Relaxed structures from a DFT study of B on Ge's site next to P on Ge's site in Ge (Fd-3m)

They can include metastable forms and reference structures, such as a clean host or a free molecule. Learned potentials proposed many of the starting structures, and made any amorphous part.

A periodic cell (BGe254P), relaxed in HSE06:
256
Lattice="-11.372 11.372 11.372 11.372 -11.372 11.372 11.372 11.372 -11.372" pbc="T T T"
Ge 12.797 7.106 -7.102
Ge 9.952 9.954 -7.11
Ge 8.531 5.69 -5.686
Ge 14.22 5.684 -5.677
Ge 11.372 8.53 -5.686
Ge 8.513 11.372 -5.705
Ge 5.688 14.218 -5.688
Ge 7.108 4.267 -4.267
Ge 9.956 7.106 -4.262
Ge 7.107 9.956 -4.268
Ge 4.268 12.798 -4.265
Ge 9.94 12.795 -4.278
Ge 12.829 4.261 -4.232
Ge 18.476 4.261 -4.242
Ge 15.645 7.055 -4.211
Ge 5.685 5.7 -2.857
Ge 11.367 11.37 -2.852
Ge 8.53 2.844 -2.843
Ge 19.815 2.83 -2.757
Ge 14.281 2.865 -2.792
Ge 17.045 5.601 -2.757
Ge 11.383 5.685 -2.841
Ge 8.531 8.529 -2.846
Ge 14.22 8.52 -2.84
Ge 5.686 11.373 -2.842
Ge 2.843 14.216 -2.842
Ge 12.819 1.45 -1.421
Ge 4.263 4.272 -1.429
Ge 9.952 4.268 -1.424
Ge 7.108 7.11 -1.424
Ge 12.829 7.076 -1.417
Ge 9.963 9.939 -1.422
Ge 4.262 9.951 -1.421
Ge 1.42 12.792 -1.421
Ge 7.111 12.792 -1.42
Ge 4.262 15.641 -1.42
Ge 18.278 1.579 -1.219
Ge 15.794 4.063 -1.219
Ge 8.528 0.001 0
Ge 14.299 0.085 0.017
Ge 19.85 0.067 -0.022
Ge 5.684 2.845 -0.002
Ge 11.374 2.846 -0.002
Ge 14.281 5.635 -0.022
Ge 2.84 5.686 0
Ge 8.53 5.687 -0.001
Ge 5.686 8.529 0.001
Ge 11.395 8.509 -0.002
Ge 2.833 11.363 0.003
Ge 8.537 11.365 0
Ge 0 14.216 0.001
Ge 5.687 14.217 0.001
Ge 2.835 17.067 0
B 16.989 2.774 0.07
P 15.795 1.58 1.263
Ge 18.278 4.063 1.264
Ge 1.42 -1.419 1.422
Ge 7.107 -1.421 1.423
Ge 12.843 -1.371 1.433
Ge 4.264 1.419 1.425
Ge 9.951 1.426 1.418
Ge 21.31 1.42 1.423
Ge 1.416 4.262 1.418
Ge 7.106 4.269 1.423
Ge 12.819 4.264 1.393
Ge 4.262 7.108 1.422
Ge 9.964 7.098 1.421
Ge 15.635 7.095 1.423
Ge 1.402 9.932 1.42
Ge 7.112 9.947 1.423
Ge -1.422 12.792 1.422
Ge 4.261 12.791 1.422
Ge 1.418 15.642 1.423
Ge 2.842 -2.844 2.846
Ge 8.529 -2.842 2.846
Ge 19.885 -2.823 2.843
Ge -0.003 0.005 2.839
Ge 11.372 0.004 2.839
Ge 17.041 0.085 2.759
Ge 2.841 2.846 2.843
Ge 8.528 2.844 2.842
Ge 14.3 2.826 2.758
Ge 19.85 2.865 2.777
Ge 17.08 5.635 2.777
Ge -0.009 5.684 2.838
Ge 11.391 5.671 2.843
Ge 2.84 8.529 2.844
Ge 8.537 8.525 2.845
Ge -0.001 11.37 2.844
Ge 5.688 11.372 2.845
Ge 2.842 14.218 2.845
Ge -0.005 17.067 2.846
Ge 5.683 -0.009 2.853
Ge 5.686 5.694 2.85
Ge -2.835 14.216 2.85
Ge 15.625 -1.371 4.215
Ge 12.843 1.411 4.214
Ge 18.479 1.451 4.239
Ge -1.454 4.261 4.229
Ge 15.665 4.264 4.239
Ge 7.108 -4.268 4.272
Ge 12.793 -4.261 4.265
Ge 18.479 -4.26 4.26
Ge 4.266 -1.44 4.284
Ge 9.953 -1.421 4.265
Ge 1.42 1.421 4.263
Ge 7.107 1.42 4.265
Ge 4.263 4.27 4.268
Ge 9.954 4.265 4.26
Ge 1.415 7.107 4.261
Ge 7.107 7.12 4.276
Ge 12.796 7.109 4.262
Ge -1.423 9.945 4.261
Ge 4.263 9.953 4.266
Ge 9.949 9.954 4.27
Ge -4.26 12.793 4.268
Ge 1.423 12.793 4.266
Ge 7.104 12.797 4.27
Ge -1.409 15.637 4.277
Ge 4.267 15.634 4.27
Ge 8.522 -5.692 5.697
Ge 14.212 -5.685 5.686
Ge 5.683 -2.875 5.718
Ge 11.369 -2.845 5.688
Ge 17.061 -2.808 5.651
Ge 2.842 -0.002 5.687
Ge 8.529 -0.002 5.686
Ge 14.219 0.004 5.686
Ge -0.021 2.846 5.663
Ge 5.685 2.844 5.686
Ge 11.407 2.847 5.651
Ge -2.845 5.685 5.675
Ge 2.84 5.695 5.69
Ge 8.532 5.689 5.686
Ge 14.215 5.671 5.667
Ge 0 8.53 5.686
Ge 11.372 8.529 5.685
Ge 5.688 8.552 5.707
Ge -2.835 11.37 5.69
Ge 2.847 11.377 5.689
Ge 8.526 11.378 5.695
Ge -5.686 14.215 5.686
Ge 0.023 14.218 5.707
Ge 5.686 14.215 5.699
Ge 12.786 -7.106 7.112
Ge 9.947 -4.267 7.11
Ge 15.634 -4.242 7.085
Ge 1.425 -1.427 7.109
Ge 7.108 -1.428 7.112
Ge 12.793 -1.421 7.105
Ge 4.264 1.42 7.107
Ge 9.973 1.42 7.085
Ge -4.262 4.268 7.106
Ge 1.409 4.265 7.095
Ge 7.11 4.265 7.105
Ge 12.798 4.265 7.104
Ge -1.424 7.106 7.102
Ge 4.265 7.121 7.117
Ge 9.948 7.114 7.109
Ge 15.637 7.098 7.094
Ge -4.265 9.939 7.095
Ge 1.424 9.954 7.106
Ge 7.103 9.987 7.14
Ge -7.11 12.794 7.107
Ge -1.409 12.795 7.118
Ge 4.263 12.793 7.12
Ge 9.897 12.802 7.161
Ge 14.212 -8.528 8.53
Ge 11.361 -5.692 8.535
Ge 8.522 -2.854 8.536
Ge 14.212 -2.842 8.529
Ge 5.686 -0.002 8.53
Ge 11.372 -0.002 8.529
Ge -2.843 2.844 8.528
Ge 2.835 2.844 8.521
Ge 8.542 2.843 8.515
Ge -5.686 5.687 8.528
Ge -0.001 5.69 8.526
Ge 5.686 5.688 8.529
Ge 11.371 5.689 8.526
Ge -2.84 8.529 8.526
Ge 2.843 8.549 8.545
Ge 8.527 8.54 8.531
Ge 14.212 8.525 8.52
Ge -5.686 11.365 8.521
Ge 0.019 11.372 8.545
Ge 11.363 11.378 8.532
Ge 5.708 11.439 8.58
Ge 12.786 -4.268 9.95
Ge 9.946 -1.428 9.95
Ge 1.418 1.421 9.946
Ge 7.114 1.421 9.943
Ge 4.262 4.263 9.946
Ge 9.953 4.266 9.948
Ge 7.11 7.11 9.948
Ge -7.109 9.948 9.946
Ge -4.266 12.792 9.946
Ge 12.788 -9.947 9.953
Ge 9.928 -7.11 9.954
Ge 7.104 -4.286 9.954
Ge 4.267 -1.427 9.953
Ge -1.42 4.267 9.95
Ge -4.263 7.11 9.95
Ge 1.426 7.112 9.951
Ge 12.781 7.12 9.95
Ge -1.418 9.956 9.951
Ge 4.293 9.977 9.951
Ge 9.918 9.987 9.955
Ge 11.359 -8.529 11.372
Ge 8.443 -5.771 11.385
Ge 5.686 -2.855 11.372
Ge 11.34 -2.875 11.375
Ge 2.842 -0.001 11.369
Ge 8.528 -0.002 11.372
Ge 0 2.843 11.372
Ge 5.688 2.842 11.37
Ge -2.83 5.7 11.373
Ge 2.843 5.685 11.372
Ge 8.529 5.688 11.371
Ge -5.687 8.53 11.372
Ge 5.688 8.532 11.37
Ge 0.035 8.565 11.369
Ge 11.351 8.553 11.37
Ge -8.531 11.372 11.369
Ge 9.897 -4.317 12.785
Ge 1.423 -1.422 12.794
Ge 7.104 -1.427 12.79
Ge -1.422 1.422 12.795
Ge 4.261 1.421 12.797
Ge -4.258 4.272 12.794
Ge 1.421 4.265 12.795
Ge 7.111 4.263 12.795
Ge -7.108 7.108 12.795
Ge -1.399 7.13 12.795
Ge 4.268 7.109 12.789
Ge 9.94 7.121 12.793
Ge 7.107 9.977 12.765
Ge 8.526 -2.851 14.21
Ge 2.847 -2.845 14.21
Ge -0.001 0 14.217
Ge 5.688 -0.001 14.215
Ge -2.844 2.844 14.218
Ge 2.833 2.841 14.225
Ge -5.686 5.686 14.218
Ge 0 5.687 14.218
Ge 5.686 5.685 14.214
Ge 2.847 8.53 14.211
Ge 7.103 -4.296 15.601
Ge 4.263 -1.422 15.635
Ge -1.426 4.266 15.644
Ge 4.262 4.265 15.637
Ge 1.402 1.424 15.656
Ge 5.688 -2.863 17.035
Ge 2.84 0 17.059
Ge -0.032 2.841 17.09
Ge 1.415 -1.418 18.481

A periodic cell (BGe254P), relaxed in r2SCAN:
256
Lattice="-11.352 11.352 11.352 11.352 -11.352 11.352 11.352 11.352 -11.352" pbc="T T T"
Ge 12.774 7.094 -7.089
Ge 9.934 9.936 -7.098
Ge 8.516 5.679 -5.675
Ge 14.195 5.674 -5.667
Ge 11.352 8.515 -5.676
Ge 8.499 11.352 -5.694
Ge 5.678 14.193 -5.678
Ge 7.095 4.259 -4.259
Ge 9.939 7.093 -4.255
Ge 7.095 9.938 -4.26
Ge 4.261 12.775 -4.258
Ge 9.923 12.772 -4.27
Ge 12.806 4.253 -4.225
Ge 18.444 4.254 -4.236
Ge 15.617 7.043 -4.205
Ge 5.675 5.69 -2.851
Ge 2.835 2.839 -2.837
Ge 8.515 2.839 -2.838
Ge 19.783 2.826 -2.755
Ge 14.255 2.86 -2.788
Ge 17.016 5.593 -2.755
Ge 11.362 5.675 -2.836
Ge 8.516 8.514 -2.841
Ge 14.195 8.506 -2.835
Ge 11.347 11.35 -2.846
Ge 5.676 11.353 -2.837
Ge 2.839 14.19 -2.837
Ge 12.795 1.447 -1.419
Ge 4.256 4.264 -1.426
Ge 9.934 4.26 -1.422
Ge 7.095 7.098 -1.421
Ge 12.806 7.064 -1.415
Ge 4.255 9.933 -1.419
Ge 9.945 9.921 -1.419
Ge 1.418 12.769 -1.419
Ge 7.099 12.769 -1.418
Ge 4.255 15.613 -1.418
Ge 18.249 1.574 -1.221
Ge 15.764 4.059 -1.221
Ge 8.513 0.001 0
Ge 14.271 0.082 0.015
Ge 19.816 0.065 -0.021
Ge 5.674 2.84 -0.002
Ge 11.354 2.841 -0.003
Ge 14.255 5.626 -0.021
Ge 2.835 5.676 0
Ge 8.515 5.676 -0.001
Ge 5.676 8.514 0.001
Ge 11.374 8.494 -0.002
Ge 2.828 11.342 0.003
Ge 8.522 11.345 0
Ge 0 14.191 0.001
Ge 5.678 14.192 0.001
Ge 2.831 17.036 0
B 16.962 2.772 0.067
P 15.768 1.578 1.26
Ge 18.249 4.06 1.264
Ge 1.418 -1.417 1.42
Ge 7.094 -1.419 1.421
Ge 12.819 -1.37 1.43
Ge 4.256 1.416 1.422
Ge 9.933 1.423 1.415
Ge 21.272 1.418 1.42
Ge 1.413 4.254 1.416
Ge 7.093 4.261 1.421
Ge 12.795 4.257 1.391
Ge 4.255 7.095 1.419
Ge 9.946 7.086 1.418
Ge 15.607 7.083 1.42
Ge 1.4 9.914 1.417
Ge 7.099 9.93 1.42
Ge -1.419 12.769 1.419
Ge 4.253 12.768 1.42
Ge 1.415 15.614 1.42
Ge 2.837 -2.839 2.84
Ge 8.514 -2.837 2.841
Ge 19.851 -2.819 2.838
Ge -0.003 0.005 2.834
Ge 5.673 -0.01 2.848
Ge 11.352 0.004 2.834
Ge 17.013 0.082 2.757
Ge 2.836 2.841 2.838
Ge 8.513 2.838 2.837
Ge 14.271 2.823 2.757
Ge 19.816 2.86 2.773
Ge 17.049 5.626 2.773
Ge -0.009 5.674 2.833
Ge 5.676 5.684 2.845
Ge 11.37 5.661 2.838
Ge 2.835 8.513 2.839
Ge 8.522 8.51 2.841
Ge -0.001 11.35 2.839
Ge 5.679 11.352 2.84
Ge -2.83 14.191 2.845
Ge 2.838 14.193 2.84
Ge -0.004 17.037 2.841
Ge 15.598 -1.37 4.209
Ge 12.819 1.408 4.208
Ge 18.447 1.447 4.232
Ge -1.451 4.253 4.222
Ge 15.637 4.257 4.232
Ge 7.096 -4.261 4.264
Ge 12.77 -4.254 4.257
Ge 18.447 -4.253 4.253
Ge 4.258 -1.438 4.276
Ge 9.935 -1.419 4.257
Ge 1.418 1.418 4.255
Ge 7.094 1.417 4.258
Ge 4.256 4.262 4.26
Ge 9.936 4.257 4.253
Ge 1.413 7.094 4.254
Ge 7.095 7.107 4.269
Ge 12.773 7.097 4.254
Ge -1.421 9.928 4.254
Ge 4.256 9.935 4.258
Ge 9.931 9.937 4.263
Ge -4.253 12.77 4.26
Ge 1.42 12.77 4.258
Ge 7.092 12.774 4.262
Ge -1.407 15.609 4.269
Ge 4.26 15.606 4.262
Ge 17.031 -2.804 5.642
Ge 11.386 2.842 5.642
Ge 8.508 -5.682 5.686
Ge 14.187 -5.675 5.676
Ge 5.674 -2.869 5.707
Ge 11.35 -2.84 5.678
Ge 2.837 -0.002 5.677
Ge 8.514 -0.003 5.676
Ge 14.193 0.004 5.676
Ge -0.02 2.841 5.653
Ge 5.675 2.839 5.676
Ge -2.84 5.675 5.665
Ge 2.835 5.685 5.68
Ge 8.517 5.679 5.677
Ge 14.189 5.661 5.658
Ge 0 8.515 5.676
Ge 5.678 8.537 5.696
Ge 11.352 8.514 5.676
Ge -2.83 11.35 5.68
Ge 2.842 11.357 5.678
Ge 8.511 11.357 5.685
Ge -5.676 14.19 5.676
Ge 0.023 14.193 5.696
Ge 5.676 14.19 5.688
Ge 12.764 -7.094 7.099
Ge 9.93 -4.259 7.098
Ge 15.607 -4.235 7.073
Ge 1.422 -1.424 7.097
Ge 7.096 -1.426 7.099
Ge 12.77 -1.419 7.092
Ge 4.257 1.417 7.095
Ge 9.955 1.417 7.073
Ge -4.255 4.26 7.093
Ge 1.407 4.257 7.083
Ge 7.097 4.258 7.093
Ge 12.775 4.257 7.092
Ge -1.421 7.093 7.089
Ge 4.258 7.108 7.105
Ge 9.931 7.101 7.097
Ge 15.61 7.086 7.082
Ge -4.257 9.922 7.083
Ge 1.422 9.936 7.093
Ge 7.091 9.968 7.126
Ge -7.097 12.771 7.095
Ge -1.406 12.772 7.105
Ge 4.255 12.77 7.107
Ge 9.881 12.779 7.147
Ge 11.341 -5.682 8.52
Ge 8.508 -2.848 8.52
Ge 14.187 -2.837 8.514
Ge 5.676 -0.002 8.515
Ge 11.352 -0.003 8.514
Ge -2.838 2.839 8.513
Ge 2.831 2.839 8.506
Ge 8.527 2.838 8.501
Ge -5.676 5.676 8.513
Ge -0.001 5.679 8.511
Ge 5.676 5.677 8.514
Ge 11.351 5.679 8.511
Ge -2.835 8.514 8.511
Ge 2.837 8.533 8.529
Ge 8.512 8.525 8.516
Ge 14.187 8.51 8.506
Ge -5.676 11.345 8.506
Ge 0.018 11.352 8.529
Ge 11.343 11.357 8.517
Ge 5.697 11.417 8.564
Ge 12.765 -9.93 9.936
Ge 9.912 -7.098 9.936
Ge 7.092 -4.278 9.936
Ge 12.764 -4.261 9.932
Ge 4.26 -1.424 9.936
Ge 9.929 -1.426 9.932
Ge 1.415 1.418 9.928
Ge 7.102 1.418 9.926
Ge -1.417 4.259 9.932
Ge 4.255 4.256 9.929
Ge 9.935 4.258 9.931
Ge -4.255 7.098 9.932
Ge 1.423 7.099 9.933
Ge 7.097 7.097 9.93
Ge 12.759 7.107 9.933
Ge -7.096 9.93 9.928
Ge -1.416 9.938 9.933
Ge 4.285 9.958 9.933
Ge 9.901 9.968 9.937
Ge -4.259 12.769 9.929
Ge 2.838 -0.001 11.349
Ge 0.034 8.548 11.348
Ge 5.678 8.516 11.349
Ge 11.332 8.537 11.35
Ge -8.516 11.352 11.349
Ge 11.339 -8.514 11.352
Ge 8.431 -5.759 11.364
Ge 5.676 -2.85 11.352
Ge 11.32 -2.869 11.354
Ge 8.513 -0.002 11.352
Ge 0 2.838 11.352
Ge 5.678 2.837 11.35
Ge -2.825 5.69 11.352
Ge 2.839 5.675 11.352
Ge 8.514 5.677 11.351
Ge -5.677 8.514 11.352
Ge 7.095 9.958 12.743
Ge 9.881 -4.309 12.763
Ge 1.42 -1.42 12.772
Ge 7.092 -1.424 12.768
Ge -1.419 1.419 12.773
Ge 4.253 1.419 12.774
Ge -4.25 4.264 12.772
Ge 1.418 4.257 12.773
Ge 7.099 4.256 12.773
Ge -7.095 7.095 12.773
Ge -1.397 7.117 12.773
Ge 4.261 7.096 12.767
Ge 9.923 7.108 12.77
Ge 2.842 -2.84 14.185
Ge 8.511 -2.846 14.185
Ge -0.001 -0.001 14.192
Ge 5.679 -0.001 14.19
Ge -2.839 2.839 14.193
Ge 2.828 2.836 14.2
Ge -5.676 5.676 14.193
Ge 0 5.677 14.193
Ge 5.676 5.675 14.189
Ge 2.842 8.514 14.186
Ge 7.091 -4.288 15.574
Ge 4.256 -1.42 15.607
Ge 1.4 1.421 15.628
Ge -1.423 4.258 15.616
Ge 4.255 4.257 15.609
Ge 5.678 -2.858 17.005
Ge 2.835 -0.001 17.029
Ge -0.032 2.836 17.059
Ge 1.413 -1.415 18.449
